Relaxed point defects in BaCaSrIn6O12 (P-6)

Each is one defect in a periodic cell, named by the atoms that it adds and removes. Nearby atoms may have rearranged, and its site needn't be the most stable one. Unless it was free, the lattice is the bulk crystal's, which may come from another functional.

O in place of one Ca atom (Ba3Ca2In18O37Sr3, charge -2), loosely relaxed in r2SCAN:
63
Lattice="0 0 9.8428 9.9605 0 0 4.9802 8.626 0" pbc="T T T"
O 5.366 1.066 0.021
O 3.189 3.482 0.016
In 12.943 5.661 0.008
O 7.045 6.928 0.015
O 12.481 7.733 0.005
In 8.555 8.418 0.008
Ba 5.017 8.52 0.045
O 10.434 2.393 0.129
In 8.37 3.047 0.142
Sr 4.98 2.898 1.626
In 6.767 5.586 1.642
O 4.577 6.067 1.612
O 2.437 0.879 1.656
O 7.983 1.576 1.711
In 1.757 2.993 1.682
O 11.71 5.174 1.74
O 9.583 7.541 1.743
In 11.445 8.603 1.651
O 8.588 4.469 1.808
Ca 9.963 5.735 3.131
Ba 0.012 0.011 3.301
O 5.394 1.104 3.307
O 10.378 2.631 3.33
In 8.239 3.04 3.338
O 3.237 3.405 3.31
O 6.301 4.119 3.319
In 13.168 5.613 3.274
O 7.062 6.946 3.275
O 12.459 7.661 3.291
In 8.484 8.588 3.297
O 2.344 0.9 4.928
O 8.023 1.569 4.939
Sr 4.963 2.882 4.927
O 8.637 4.556 4.915
O 11.682 5.226 4.906
In 6.752 5.637 4.929
O 4.583 6.152 4.909
O 9.567 7.505 4.928
In 11.444 8.616 4.915
In 11.687 3.042 4.958
O 5.397 1.114 6.538
In 8.209 3.044 6.521
O 3.217 3.404 6.543
In 3.264 5.616 6.541
Ba 9.926 0.06 6.595
O 10.34 2.667 6.585
O 6.28 4.143 6.556
Ca 10.121 5.879 6.609
O 6.977 7.012 6.552
O 12.412 7.658 6.557
In 8.446 8.618 6.581
O 8.513 4.799 7.726
O 11.824 5.233 8.071
O 9.579 7.595 8.104
In 6.475 0.022 8.214
O 2.388 0.931 8.237
O 7.974 1.688 8.217
Sr 4.923 2.858 8.223
In 6.627 5.671 8.206
O 4.552 6.203 8.232
In 11.58 3.09 8.281
O 9.424 4.481 8.852
O 6.44 4.099 9.792

O in place of one Ca atom (Ba3Ca2In18O37Sr3, charge -4), relaxed in r2SCAN:
63
Lattice="0 0 9.8428 9.9605 0 0 4.9802 8.626 0" pbc="T T T"
O 5.341 0.934 -0.001
In 9.023 7.638 -0.001
Ba 4.977 8.621 0
Sr 4.981 2.873 1.569
In 6.567 0.056 1.692
In 1.748 2.908 1.691
In 6.629 5.655 1.691
O 2.184 0.84 1.773
O 8.14 1.467 1.775
O 4.621 6.313 1.777
O 8.497 4.59 1.963
O 11.699 5.058 1.963
O 9.692 7.6 1.964
Ba 0.001 0.001 3.303
In 3.469 0.029 3.288
O 5.413 1.16 3.296
O 10.346 2.683 3.33
In 8.202 2.987 3.287
O 3.28 3.352 3.296
O 6.25 4.106 3.294
In 3.272 5.606 3.288
Ca 9.961 5.75 3.271
O 7.118 6.947 3.33
O 12.424 7.613 3.331
O 2.364 0.934 4.92
O 7.963 1.58 4.92
Sr 4.982 2.875 4.92
In 11.698 3.05 4.92
O 8.62 4.516 4.921
O 11.7 5.201 4.92
In 6.76 5.593 4.92
O 4.611 6.099 4.921
O 9.565 7.53 4.921
In 11.429 8.602 4.921
Ba 0 0.001 6.541
O 5.413 1.16 6.545
O 10.346 2.683 6.51
O 3.28 3.352 6.545
O 6.25 4.105 6.546
O 7.116 6.947 6.51
O 12.423 7.612 6.51
In 3.468 0.028 6.553
In 8.202 2.986 6.553
In 3.273 5.606 6.553
Ca 9.961 5.75 6.571
O 8.496 4.589 7.877
O 11.699 5.058 7.877
O 9.691 7.602 7.878
In 6.567 0.056 8.148
O 2.178 0.837 8.065
O 8.141 1.465 8.065
In 1.748 2.907 8.149
In 6.629 5.655 8.149
O 4.62 6.313 8.067
Sr 4.982 2.873 8.272
O 10.389 2.658 9.841
O 3.121 3.533 9.841
In 8.8 3.998 9.841
O 6.482 4.153 9.841
In 12.061 5.619 9.841
O 9.961 5.753 9.841
O 7.07 6.924 9.841
O 12.425 7.665 9.842

O in place of one Ca atom (Ba3Ca2In18O37Sr3, charge +1, atomic moments summing to 0.9 μB), loosely relaxed in r2SCAN:
63
Lattice="0 0 9.8428 9.9605 0 0 4.9802 8.626 0" pbc="T T T"
O 5.331 0.978 0.048
O 3.162 3.512 0.048
O 6.361 4.12 0.008
O 7.029 6.959 0.009
O 10.216 5.902 0.895
O 11.372 5.344 1.547
O 9.869 7.135 1.537
In 6.604 0.067 1.595
O 2.491 0.826 1.623
O 8.047 1.654 1.632
In 1.738 2.907 1.605
Sr 4.969 2.871 1.602
In 6.664 5.617 1.608
O 4.482 6.081 1.625
O 8.582 4.539 1.764
O 5.317 0.952 3.169
O 3.143 3.546 3.166
O 7.13 6.912 3.246
O 12.452 7.658 3.25
Ba 0.014 0.011 3.272
O 10.382 2.69 3.256
In 8.239 3.002 3.323
O 6.351 4.107 3.253
In 13.21 5.68 3.348
In 8.411 8.594 3.36
Ca 9.885 5.677 3.48
O 2.341 0.937 4.909
O 7.984 1.564 4.894
Sr 4.957 2.847 4.871
In 11.665 3.056 4.93
O 11.669 5.244 4.894
In 6.741 5.6 4.932
O 4.615 6.181 4.91
O 9.554 7.482 4.897
In 11.446 8.577 4.913
O 8.627 4.504 4.952
O 5.379 1.084 6.492
O 3.233 3.426 6.495
O 6.288 4.104 6.514
In 13.191 5.62 6.534
O 7.086 6.95 6.545
O 12.445 7.643 6.538
In 8.466 8.606 6.541
Ba 9.962 0.009 6.551
O 10.346 2.671 6.555
In 8.201 3.014 6.566
Ca 9.95 5.737 6.793
O 8.573 4.492 8.129
O 11.759 5.199 8.104
O 9.563 7.576 8.102
O 2.384 0.941 8.189
O 7.953 1.612 8.223
Sr 4.973 2.85 8.185
In 11.678 3.046 8.182
In 6.737 5.615 8.19
O 4.606 6.148 8.175
In 11.463 8.597 8.179
In 13.101 5.675 9.73
In 8.484 8.469 9.731
Ba 0.01 0.015 9.813
O 10.388 2.606 9.841
In 8.34 3.174 9.816
O 12.509 7.699 9.819

O in place of one Ca atom (Ba3Ca2In18O37Sr3, charge -1, atomic moments summing to 0.9 μB), loosely relaxed in r2SCAN:
63
Lattice="0 0 9.8428 9.9605 0 0 4.9802 8.626 0" pbc="T T T"
O 5.356 1.063 0.01
O 3.199 3.477 0.001
In 12.91 5.653 0.003
O 7.033 6.919 0.007
Ba 5.011 8.52 0.025
O 10.402 2.458 0.054
In 8.354 3.002 0.16
O 2.396 0.874 1.624
Sr 4.983 2.902 1.629
In 6.765 5.581 1.641
O 4.58 6.047 1.604
O 8.01 1.55 1.728
In 1.743 2.986 1.668
O 11.699 5.162 1.734
O 9.579 7.547 1.728
In 11.448 8.602 1.653
O 8.604 4.452 1.774
Ca 9.961 5.751 3.113
O 5.389 1.113 3.301
O 10.371 2.623 3.319
O 3.235 3.393 3.307
O 6.34 4.114 3.32
In 13.179 5.602 3.268
O 7.09 6.939 3.267
O 12.451 7.642 3.29
Ba 4.992 8.6 3.304
In 8.476 8.611 3.278
In 8.251 3.028 3.352
O 2.319 0.9 4.925
Sr 4.985 2.903 4.931
In 11.686 3.037 4.947
O 11.67 5.219 4.899
In 6.761 5.641 4.92
O 4.589 6.094 4.919
O 9.567 7.512 4.901
In 11.448 8.621 4.906
O 8.035 1.562 4.955
O 8.661 4.567 4.962
O 5.402 1.119 6.537
In 8.225 3.027 6.536
In 13.172 5.614 6.54
Ca 10.08 5.891 6.507
In 3.47 0.002 6.553
Ba 9.928 0.055 6.605
O 10.34 2.706 6.604
O 3.226 3.411 6.557
O 6.371 4.152 6.604
O 6.992 7 6.551
O 12.398 7.642 6.558
O 8.597 4.794 7.933
O 11.691 5.173 8.082
O 9.567 7.587 8.072
In 6.463 0.015 8.204
O 2.355 0.888 8.219
O 7.977 1.704 8.241
Sr 4.975 2.864 8.225
In 6.58 5.699 8.196
O 4.489 6.15 8.229
In 11.672 3.004 8.252
O 9.442 4.875 9.013
O 6.484 4.097 9.779
O 12.469 7.724 9.836
In 8.556 8.397 9.838

O in place of one Ca atom (Ba3Ca2In18O37Sr3, charge -3, atomic moments summing to 0.9 μB), loosely relaxed in r2SCAN:
63
Lattice="0 0 9.8428 9.9605 0 0 4.9802 8.626 0" pbc="T T T"
O 5.321 0.966 0
O 12.447 7.71 -0.001
In 8.819 7.935 -0.001
Sr 4.986 2.874 1.592
In 6.542 0.056 1.678
O 2.304 0.843 1.69
O 8.081 1.555 1.705
In 1.762 2.924 1.677
In 6.641 5.637 1.677
O 4.566 6.206 1.7
O 8.538 4.577 1.901
O 11.689 5.098 1.894
O 9.656 7.573 1.891
In 3.475 0.012 3.295
O 5.403 1.132 3.3
O 10.361 2.654 3.307
In 8.213 2.997 3.294
O 3.26 3.373 3.298
O 6.279 4.112 3.299
In 3.254 5.606 3.295
Ca 9.961 5.754 3.256
O 7.087 6.948 3.309
O 12.435 7.634 3.31
Ba 4.979 8.623 3.296
O 2.345 0.909 4.92
O 7.996 1.574 4.921
Sr 4.983 2.874 4.92
In 11.696 3.031 4.92
O 8.63 4.527 4.92
O 11.684 5.2 4.92
In 6.747 5.602 4.92
O 4.6 6.126 4.921
O 9.573 7.518 4.92
In 11.445 8.611 4.921
In 3.475 0.012 6.546
O 5.404 1.132 6.541
O 10.361 2.655 6.532
In 8.213 2.999 6.547
O 3.26 3.373 6.542
O 6.279 4.112 6.542
In 3.254 5.607 6.545
O 7.087 6.949 6.53
O 12.435 7.635 6.531
Ca 9.961 5.754 6.585
Ba 4.981 8.624 6.558
O 8.538 4.58 7.94
O 11.689 5.098 7.945
O 9.656 7.575 7.951
O 2.305 0.845 8.148
O 8.077 1.56 8.138
O 4.566 6.205 8.142
In 6.542 0.056 8.163
In 1.763 2.925 8.163
Sr 4.986 2.873 8.248
In 6.641 5.638 8.163
Ba 9.95 0.001 9.832
O 10.417 2.614 9.841
O 3.156 3.535 9.842
In 8.665 3.716 9.841
O 6.473 4.124 9.841
In 12.395 5.643 9.841
O 9.957 5.752 9.842
O 7.011 6.925 9.842

O in place of one In atom (Ba3Ca3In17O37Sr3, charge +1, atomic moments summing to 1.7 μB), loosely relaxed in r2SCAN:
63
Lattice="0 0 9.8428 9.9605 0 0 4.9802 8.626 0" pbc="T T T"
O 5.369 1.064 0.002
In 8.097 3.033 0.049
O 6.266 4.113 0.028
O 12.447 7.651 0.012
Ba 5.035 8.588 0.008
O 10.419 2.715 0.443
In 6.472 0.024 1.642
O 2.406 0.707 1.643
O 8.026 1.573 1.643
Sr 4.559 2.849 1.642
O 11.162 2.892 1.642
O 8.597 4.52 1.643
O 11.675 5.43 1.64
In 6.669 5.587 1.643
O 4.564 6.191 1.642
O 9.648 7.427 1.642
O 10.417 2.71 2.842
In 8.098 3.031 3.238
O 5.37 1.064 3.281
O 6.266 4.112 3.256
Ca 9.913 5.727 3.299
O 7.126 6.88 3.293
O 12.447 7.651 3.271
In 8.497 8.53 3.292
Ba 5.036 8.585 3.27
In 13.204 5.663 3.35
O 3.26 3.578 3.479
O 2.336 0.917 4.908
O 8.09 1.592 4.878
Sr 5.034 2.852 4.938
In 1.839 3.071 4.932
O 8.671 4.459 4.854
O 11.602 5.253 4.942
In 6.739 5.594 4.926
O 9.578 7.48 4.923
In 11.474 8.596 4.911
O 4.616 6.214 4.965
O 5.4 1.033 6.564
O 10.441 2.703 6.562
In 8.313 3.013 6.565
O 3.28 3.503 6.563
O 6.431 4.105 6.563
Ca 9.926 5.746 6.563
In 13.146 5.669 6.564
O 7.182 6.892 6.563
O 12.457 7.684 6.563
Ba 5.04 8.599 6.574
In 8.486 8.584 6.565
O 2.335 0.918 8.222
Sr 5.036 2.853 8.188
In 1.84 3.071 8.194
O 11.601 5.251 8.183
In 6.739 5.595 8.2
O 4.615 6.213 8.163
O 9.577 7.48 8.204
In 11.475 8.595 8.216
O 8.09 1.594 8.253
O 8.671 4.459 8.275
O 3.263 3.579 9.645
Ca 9.913 5.728 9.827
In 13.204 5.664 9.775
O 7.125 6.881 9.834
In 8.497 8.53 9.837

O in place of one In atom (Ba3Ca3In17O37Sr3, charge -1), loosely relaxed in r2SCAN:
63
Lattice="0 0 9.8428 9.9605 0 0 4.9802 8.626 0" pbc="T T T"
Ba 0.121 0.097 0.009
O 6.279 4.08 0.015
O 7.078 6.865 0.017
O 12.483 7.655 0.01
In 8.498 8.488 0.01
In 8.153 3.064 0.072
O 10.5 3.236 0.13
O 11.243 3.532 1.356
O 11.533 5.002 1.442
In 6.489 0.03 1.62
O 2.473 0.764 1.608
O 8.116 1.543 1.61
Sr 4.384 2.784 1.608
O 4.502 6.089 1.628
O 9.677 7.372 1.619
O 8.574 4.528 1.669
In 6.628 5.515 1.654
Ba 0.082 0.056 3.233
O 5.358 1.017 3.23
O 12.423 7.597 3.235
In 8.218 3.005 3.312
O 6.306 4.058 3.272
Ca 9.944 5.645 3.259
O 7.079 6.869 3.262
In 8.485 8.487 3.252
In 3.258 5.635 3.36
O 3.296 3.583 3.51
O 10.199 2.481 3.593
O 2.427 0.867 4.924
Sr 5.05 2.786 4.912
In 1.752 3.021 4.869
O 8.629 4.562 4.945
O 11.618 5.272 4.924
In 6.72 5.591 4.92
O 9.579 7.429 4.893
In 11.439 8.547 4.897
O 7.792 1.638 4.987
O 4.611 6.239 4.953
Ba 0.021 0.012 6.516
O 3.269 3.475 6.515
In 13.161 5.641 6.538
Ca 9.939 5.731 6.533
O 12.468 7.676 6.546
O 5.363 0.969 6.58
O 10.407 2.708 6.644
In 8.282 3.046 6.57
O 6.361 4.122 6.565
O 7.11 6.919 6.566
In 8.467 8.554 6.562
O 11.635 5.312 8.125
O 4.611 6.294 8.145
O 2.315 0.884 8.231
Sr 5.086 2.804 8.158
In 1.868 3.089 8.168
O 8.607 4.51 8.23
In 6.69 5.603 8.2
O 9.566 7.45 8.202
In 11.481 8.562 8.205
O 8.062 1.609 8.267
O 3.391 3.613 9.495
In 13.199 5.665 9.732
O 5.377 1.026 9.831
Ca 9.875 5.696 9.771

O in place of one In atom (Ba3Ca3In17O37Sr3, charge -3), loosely relaxed in r2SCAN:
63
Lattice="0 0 9.8428 9.9605 0 0 4.9802 8.626 0" pbc="T T T"
O 6.938 3.223 0.013
O 7.003 7.022 -0.001
O 2.439 0.921 1.639
Sr 5.135 2.829 1.599
In 1.867 3.017 1.64
O 11.718 5.199 1.65
In 6.768 5.716 1.686
O 4.579 6.177 1.704
O 9.567 7.462 1.687
In 11.457 8.53 1.658
O 8.097 1.302 1.928
O 8.64 4.733 1.889
O 10.437 2.619 3.245
In 8.303 3.05 3.176
O 5.372 1.054 3.294
O 3.295 3.411 3.282
O 6.353 4.119 3.286
In 3.234 5.571 3.286
Ca 10.05 5.79 3.297
O 7.049 6.997 3.347
O 12.325 7.514 3.343
In 8.485 8.579 3.28
Ba 14.888 8.569 3.305
In 6.496 0.027 4.921
O 2.43 0.919 4.92
O 7.987 1.639 4.918
Sr 5.033 2.87 4.921
In 1.747 2.971 4.92
O 8.706 4.538 4.92
O 11.696 5.12 4.921
In 6.804 5.57 4.92
O 4.601 6.066 4.922
O 9.585 7.49 4.92
O 5.371 1.054 6.547
Ca 10.049 5.789 6.544
O 7.049 6.997 6.493
O 12.325 7.512 6.497
Ba 14.887 8.57 6.548
O 10.438 2.619 6.593
O 3.298 3.41 6.562
O 6.353 4.12 6.553
In 3.234 5.57 6.556
In 8.485 8.578 6.561
In 8.305 3.05 6.657
O 8.091 1.306 7.909
O 8.639 4.729 7.952
O 4.58 6.177 8.139
O 2.438 0.918 8.2
Sr 5.147 2.829 8.244
In 1.87 3.016 8.2
O 11.717 5.199 8.19
In 6.769 5.718 8.153
O 9.567 7.461 8.153
In 11.457 8.527 8.181
Ba 9.643 0.62 9.831
O 5.355 0.939 9.842
O 10.525 2.95 9.841
O 3.366 3.484 9.84
O 6.115 4.476 9.841
Ca 9.809 5.174 9.841
In 13.217 5.673 9.842
O 12.458 7.649 9.842
In 8.484 8.492 9.842

O in place of one In atom (Ba3Ca3In17O37Sr3, charge -5), loosely relaxed in r2SCAN:
63
Lattice="0 0 9.8428 9.9605 0 0 4.9802 8.626 0" pbc="T T T"
O 5.438 0.974 0.041
In 13.115 5.621 0.043
O 7.369 6.755 0.045
O 12.541 7.713 0.036
In 8.595 8.522 0.048
O 10.428 3.584 0.108
Ca 9.915 5.707 0.081
Ba 5.202 8.209 0.345
In 6.554 0.139 1.679
O 2.357 0.585 1.676
O 8.237 1.572 1.668
Sr 2.058 2.947 1.706
In 6.706 5.357 1.683
O 4.644 6.01 1.685
O 9.713 7.476 1.715
O 8.695 4.625 1.847
O 11.783 5.45 1.771
O 5.431 0.99 3.349
In 8.325 3.07 3.281
Ca 10.061 5.73 3.312
In 13.249 5.702 3.343
O 7.088 6.908 3.294
O 12.602 7.775 3.317
In 8.557 8.493 3.294
O 6.438 4.094 3.408
Ba 0.121 0.091 3.476
O 10.393 2.661 3.495
O 3.348 3.607 3.565
O 2.469 0.911 4.933
Sr 5.077 2.827 4.872
O 9.637 7.43 4.949
O 8.01 1.648 4.95
In 1.86 3.124 4.996
O 8.694 4.63 4.968
O 11.723 5.361 4.988
In 6.765 5.652 4.953
O 4.638 6.237 4.987
In 11.527 8.598 4.954
O 5.392 1.004 6.519
O 10.431 2.888 6.526
In 8.264 3.126 6.527
O 6.322 4.194 6.54
O 3.304 3.49 6.605
In 3.313 5.652 6.633
Ca 10.067 5.714 6.597
O 7.089 7.001 6.616
O 12.57 7.722 6.598
In 8.549 8.552 6.581
Ba 10.034 0.174 6.736
O 7.486 1.883 8.066
O 8.7 4.607 8.062
O 2.72 0.977 8.243
O 11.74 5.355 8.158
In 6.801 5.559 8.224
O 9.679 7.443 8.192
In 11.518 8.599 8.232
Sr 5.076 2.807 8.328
In 11.629 2.992 8.312
O 4.684 6.195 8.297
O 9.977 1.432 8.757
O 3.315 3.561 9.645
In 8.491 2.851 9.715
O 6.593 4.051 9.824

O in place of one In atom (Ba3Ca3In17O37Sr3, charge +2, atomic moments summing to 2.5 μB), loosely relaxed in r2SCAN:
63
Lattice="0 0 9.8428 9.9605 0 0 4.9802 8.626 0" pbc="T T T"
O 5.352 1.067 0.001
In 8.084 3.039 0.049
O 6.267 4.14 0.028
O 7.118 6.913 0
O 12.392 7.624 0.023
O 10.435 2.717 0.472
In 6.443 0.027 1.643
O 2.281 0.59 1.643
O 8.001 1.58 1.644
Sr 4.652 2.898 1.642
O 11.151 2.905 1.64
O 8.616 4.516 1.644
O 11.673 5.428 1.642
In 6.679 5.61 1.642
O 4.56 6.187 1.643
O 9.575 7.469 1.642
O 10.432 2.712 2.806
In 8.083 3.041 3.238
O 5.353 1.068 3.284
O 6.266 4.14 3.255
In 13.197 5.639 3.343
Ca 9.941 5.736 3.305
O 7.116 6.914 3.283
O 12.392 7.623 3.263
Ba 4.943 8.549 3.293
In 8.517 8.52 3.353
O 3.261 3.541 3.453
O 8.676 4.466 4.84
O 2.351 0.915 4.911
O 8.085 1.602 4.869
Sr 5.043 2.863 4.942
In 1.864 3.069 4.948
O 11.623 5.242 4.946
In 6.741 5.604 4.924
O 4.616 6.222 4.944
O 9.599 7.466 4.938
In 11.49 8.597 4.923
O 5.408 1.035 6.564
O 10.448 2.716 6.563
In 8.319 3.02 6.565
O 3.301 3.505 6.563
O 6.442 4.117 6.564
Ca 9.952 5.723 6.563
In 13.17 5.677 6.564
O 7.185 6.899 6.563
O 12.493 7.696 6.563
Ba 5.071 8.625 6.567
In 8.508 8.578 6.564
O 2.349 0.916 8.217
Sr 5.044 2.861 8.186
In 1.864 3.069 8.179
O 11.623 5.242 8.178
In 6.74 5.605 8.201
O 4.616 6.225 8.184
O 9.599 7.465 8.189
In 11.49 8.595 8.204
O 8.085 1.602 8.261
O 8.675 4.466 8.288
O 3.263 3.543 9.672
In 13.196 5.64 9.784
Ca 9.94 5.735 9.825
In 8.517 8.521 9.773
Ba 4.943 8.55 9.837

O in place of one In atom (Ba3Ca3In17O37Sr3, charge -2, atomic moments summing to 0.9 μB), loosely relaxed in r2SCAN:
63
Lattice="0 0 9.8428 9.9605 0 0 4.9802 8.626 0" pbc="T T T"
O 7.03 6.939 -0.001
O 7.039 3.155 0.055
O 2.46 0.934 1.625
In 1.834 3.034 1.638
Sr 5.041 2.831 1.665
O 11.709 5.215 1.652
In 6.769 5.73 1.733
O 4.604 6.085 1.687
O 9.572 7.479 1.656
In 11.467 8.55 1.659
O 8.616 4.707 1.845
O 8.104 1.319 1.919
O 10.424 2.626 3.246
In 8.293 3.045 3.193
O 5.374 1.053 3.293
O 3.273 3.41 3.286
O 6.347 4.115 3.283
In 3.226 5.573 3.29
Ca 10.033 5.785 3.292
O 12.345 7.524 3.332
In 8.488 8.587 3.285
Ba 14.888 8.579 3.307
O 7.057 7.009 3.36
In 6.505 0.017 4.92
O 2.429 0.927 4.918
O 7.989 1.632 4.918
Sr 5.027 2.867 4.918
In 1.735 2.976 4.919
O 8.691 4.544 4.915
O 11.684 5.129 4.92
In 6.788 5.571 4.921
O 4.598 6.063 4.922
O 9.593 7.491 4.919
O 5.371 1.052 6.545
Ca 10.036 5.789 6.543
O 7.056 7.009 6.481
O 12.345 7.522 6.509
O 10.426 2.618 6.59
In 8.298 3.046 6.643
O 3.276 3.406 6.556
O 6.35 4.112 6.556
In 3.227 5.57 6.552
In 8.485 8.587 6.553
Ba 14.886 8.576 6.552
O 8.092 1.327 7.921
O 8.625 4.709 7.982
In 6.779 5.724 8.109
O 2.461 0.933 8.214
Sr 5.047 2.829 8.172
In 1.834 3.032 8.199
O 11.708 5.214 8.186
O 4.608 6.069 8.157
O 9.571 7.479 8.182
In 11.467 8.55 8.18
Ba 9.644 0.644 9.834
O 5.393 1.027 9.84
O 10.506 2.983 9.84
O 3.374 3.501 9.839
O 6.254 4.303 9.841
Ca 9.833 5.267 9.837
In 13.197 5.681 9.841
O 12.466 7.662 9.84
In 8.484 8.499 9.841

O in place of one In atom (Ba3Ca3In17O37Sr3, charge -4, atomic moments summing to 0.9 μB), relaxed in r2SCAN:
63
Lattice="0 0 9.8428 9.9605 0 0 4.9802 8.626 0" pbc="T T T"
O 5.403 0.97 0.042
In 13.155 5.653 0.034
O 7.331 6.76 0.046
O 12.549 7.729 0.032
In 8.588 8.483 0.047
Ca 9.965 5.673 0.057
O 10.469 3.409 0.163
Ba 5.203 8.281 0.264
In 6.532 0.132 1.679
O 2.335 0.53 1.679
O 8.202 1.571 1.679
Sr 2.233 2.891 1.717
O 8.68 4.557 1.748
In 6.694 5.392 1.692
O 11.78 5.385 1.717
O 4.646 6.12 1.689
O 9.717 7.433 1.701
In 8.335 3.055 3.303
Ca 10.064 5.677 3.285
In 13.245 5.725 3.336
O 7.113 6.879 3.302
O 12.577 7.764 3.308
In 8.562 8.456 3.301
O 5.412 0.978 3.351
O 10.424 2.697 3.43
O 6.456 4.096 3.398
Ba 0.124 0.089 3.469
O 3.392 3.645 3.589
O 2.45 0.904 4.933
Sr 5.105 2.819 4.876
O 8.035 1.63 4.976
In 1.86 3.126 4.965
O 8.7 4.604 4.975
O 11.721 5.364 4.984
In 6.767 5.64 4.96
O 4.647 6.277 4.989
O 9.637 7.41 4.952
In 11.523 8.582 4.957
O 5.378 0.992 6.529
O 10.451 2.875 6.513
In 8.284 3.109 6.57
O 3.313 3.499 6.597
O 6.347 4.188 6.557
In 3.31 5.671 6.614
Ca 10.047 5.707 6.584
O 7.087 6.995 6.615
O 12.578 7.731 6.608
In 8.537 8.547 6.58
Ba 10.054 0.18 6.779
O 7.49 1.863 8.107
O 8.707 4.581 8.14
O 2.605 0.93 8.249
In 11.724 3.057 8.243
O 11.719 5.342 8.166
In 6.79 5.573 8.225
O 9.664 7.426 8.2
In 11.497 8.588 8.234
Sr 5.095 2.799 8.311
O 4.673 6.238 8.276
O 9.939 1.711 8.824
O 3.344 3.592 9.611
In 8.35 2.939 9.81
O 6.493 4.092 9.83

Ba in place of one O atom (Ba4Ca3In18O35Sr3, charge +2), loosely relaxed in r2SCAN:
63
Lattice="0 0 9.8428 9.9605 0 0 4.9802 8.626 0" pbc="T T T"
O 3.232 3.414 0.014
O 6.607 3.998 0.043
In 3.277 5.612 0.014
In 8.482 8.552 0.005
O 10.321 2.783 0.054
O 7.065 6.826 0.134
O 2.387 0.881 1.64
O 8.023 1.596 1.642
Sr 5.082 2.76 1.638
In 1.804 3.016 1.64
Ba 8.468 5.123 1.635
O 11.543 5.191 1.64
In 5.685 5.824 1.64
O 14.045 7.154 1.648
O 9.601 7.426 1.639
In 11.581 8.515 1.643
O 7.065 6.825 3.144
O 10.322 2.788 3.227
O 6.607 4.006 3.228
Ba 0.103 0.093 3.349
O 5.407 1.02 3.302
O 3.234 3.416 3.264
In 3.273 5.615 3.267
In 8.484 8.551 3.273
O 12.18 7.491 3.421
In 8.234 2.741 3.513
Ca 10.392 6 3.582
O 2.345 0.858 4.876
Sr 5.011 2.918 4.907
In 1.768 2.976 4.919
O 8.771 4.56 4.865
In 6.846 5.601 4.904
O 4.664 5.991 4.902
In 6.437 0.012 5.001
O 11.768 5.135 5.003
O 9.512 7.499 4.976
O 8.1 1.427 5.071
O 5.343 1.096 6.562
O 10.415 2.594 6.561
In 8.37 3.074 6.563
O 3.267 3.345 6.56
O 6.491 4.068 6.561
In 3.272 5.55 6.561
Ca 10 5.757 6.563
O 7.106 6.905 6.562
O 12.371 7.537 6.562
Ba 4.944 8.496 6.551
In 8.423 8.608 6.562
In 6.439 0.011 8.124
O 8.104 1.423 8.05
O 11.77 5.135 8.119
O 9.513 7.499 8.148
O 2.343 0.858 8.246
Sr 5.011 2.914 8.212
In 1.766 2.976 8.203
In 6.846 5.598 8.219
O 4.664 6 8.218
O 8.772 4.56 8.259
Ca 10.397 6.002 9.543
In 8.234 2.735 9.611
O 12.187 7.493 9.706
Ba 0.098 0.087 9.784
O 5.409 1.017 9.823

Ba in place of one O atom (Ba4Ca3In18O35Sr3, charge +4), loosely relaxed in r2SCAN:
63
Lattice="0 0 9.8428 9.9605 0 0 4.9802 8.626 0" pbc="T T T"
O 3.219 3.418 0.032
O 10.253 2.758 0.093
O 7.132 6.871 0.072
O 6.542 4.112 0.161
O 2.352 0.845 1.64
O 7.958 1.647 1.64
Sr 5.033 2.774 1.64
In 1.829 2.937 1.64
Ba 9.044 4.703 1.636
O 11.572 5.18 1.639
In 6.301 5.75 1.641
O 4.369 6.319 1.643
O 9.597 7.406 1.64
In 11.484 8.589 1.641
O 6.541 4.113 3.119
O 10.253 2.761 3.184
O 3.219 3.419 3.248
O 7.13 6.872 3.208
O 5.41 1.053 3.305
In 13.171 5.571 3.32
O 12.314 7.569 3.342
Ba 5.019 8.618 3.311
In 8.458 8.593 3.289
In 8.115 2.728 3.536
Ca 10.379 6.196 3.603
O 8.717 4.528 4.812
O 2.271 0.878 4.861
Sr 4.956 2.964 4.928
In 11.65 2.997 4.908
In 6.835 5.621 4.921
O 4.648 5.962 4.886
In 6.455 0.042 5.008
O 11.715 5.165 4.982
O 9.521 7.584 5.007
O 8.101 1.425 5.066
Ba 4.97 8.534 6.549
In 3.422 0.059 6.561
O 5.349 1.149 6.562
O 10.371 2.627 6.561
In 8.345 3.076 6.561
O 3.204 3.37 6.562
O 6.482 4.081 6.562
In 3.233 5.568 6.563
Ca 9.938 5.77 6.562
O 7.146 6.918 6.562
O 12.377 7.559 6.562
In 6.455 0.041 8.115
O 8.104 1.422 8.054
O 11.716 5.165 8.142
O 9.519 7.585 8.116
Sr 4.956 2.963 8.195
In 11.649 2.997 8.215
In 6.836 5.619 8.201
O 4.649 5.966 8.242
O 2.268 0.876 8.259
O 8.717 4.526 8.311
Ca 10.383 6.201 9.52
In 8.113 2.724 9.585
O 5.411 1.052 9.818
In 13.172 5.57 9.808
O 12.316 7.57 9.783
Ba 5.02 8.614 9.817
In 8.457 8.594 9.834
